Computed properties of Fe3AlB4 (Pmmm)

Fe3AlB4 was derived from Mn3AlB4 (Pmmm; itself a constructed crystal) by replacing Mn by Fe.

Method
We optimised the atoms and lattice with plane-wave PBEsol in VASP, keeping the symmetry. We then ran OFR2 (VASP) on the result. For comparison we relaxed it with the machine-learned potential PET-OMat-S.

Computing times, on virtual CPUs of a shared Intel Xeon server
Method | k-points | One run
PBEsol (VASP) | 14×14×5 | not given
OFR2 (VASP) | 14×14×5 | not given
r2SCAN (GPAW) | 14×14×5 | 9 min on 8 CPUs
PET-OMat-S | n/a | under 1 s on 1 CPU
PBEsol+DMFT (w2dynamics) | 16×14×6 | not given
One run is the wall time to compute the 8-atom cell from scratch, at fixed geometry with those k-points, plus any analysis of its bands, orbitals and charges, which differs between methods. DMFT's k-points and times are for primitive cells, which can have fewer atoms, and one run covers its bands and all the iterations of its loop.

The anisotropy is the energy with the spins across an axis, as a mean over such directions, less that with them along it. Here that axis is the orthorhombic axis of 8.12 Å. It is the spin-orbit part alone, with no dipolar or shape energy, for a perfectly ordered crystal at 0 K, from the magnetic force theorem on a finer k-mesh than the one listed (in the first method, 23×22×8). In tests on 17 metals, PBEsol gave the measured sign for 16, but came within a factor of two for only 10. OFR2 is an orbital-free form of r2SCAN, made for metals, which takes the density's Laplacian in place of the kinetic energy density. Bulk Fe3AlB4 was computed with parallel spins. At its relaxed geometry under PBEsol, the lower of two antiparallel starts ends within 15 meV per magnetic atom, so the true order is left open.

Structure
The crystal is orthorhombic (Pmmm). Its primitive cell in fractional coordinates:
a, b, c = 2.757, 2.946, 8.125 Å; α, β, γ = 90°, 90°, 90°
B 0.5 0 0.2218
B 0.5 0 0.7782
B 0.5 0.5 0.1069
B 0.5 0.5 0.8931
Al 0.5 0 0.5
Fe 0 0 0
Fe 0 0.5 0.3007
Fe 0 0.5 0.6993

Properties
Method | Formation energy (eV/atom) | Spin moment per atom (μB) | Volume per atom (Å³) | Magnetocrystalline anisotropy (positive for an easy axis), in meV/atom
PBEsol | −0.341 | 0.42 | 8.25 | 0.016
PET-OMat-S | −0.277 | n/a | 8.36 | n/a
OFR2 | n/a | 0.46 | n/a | n/a

It has no band gap in PBEsol, and the states at the Fermi level are mainly Fe d. Dynamical mean-field theory (PBEsol+DMFT in w2dynamics; U = 6.6 eV and J = 0.82 eV on Fe d) describes the paramagnet at 600 K. Such results depend on U and J. The paramagnet is a metal whose quasiparticles are damped, so its mass enhancement is rough. It has a mass enhancement of 2.1 and unscreened d moments of up to 0.7 μB.

Stability
At 0 K, PET-OMat-S finds no imaginary vibration in a supercell of 32 atoms.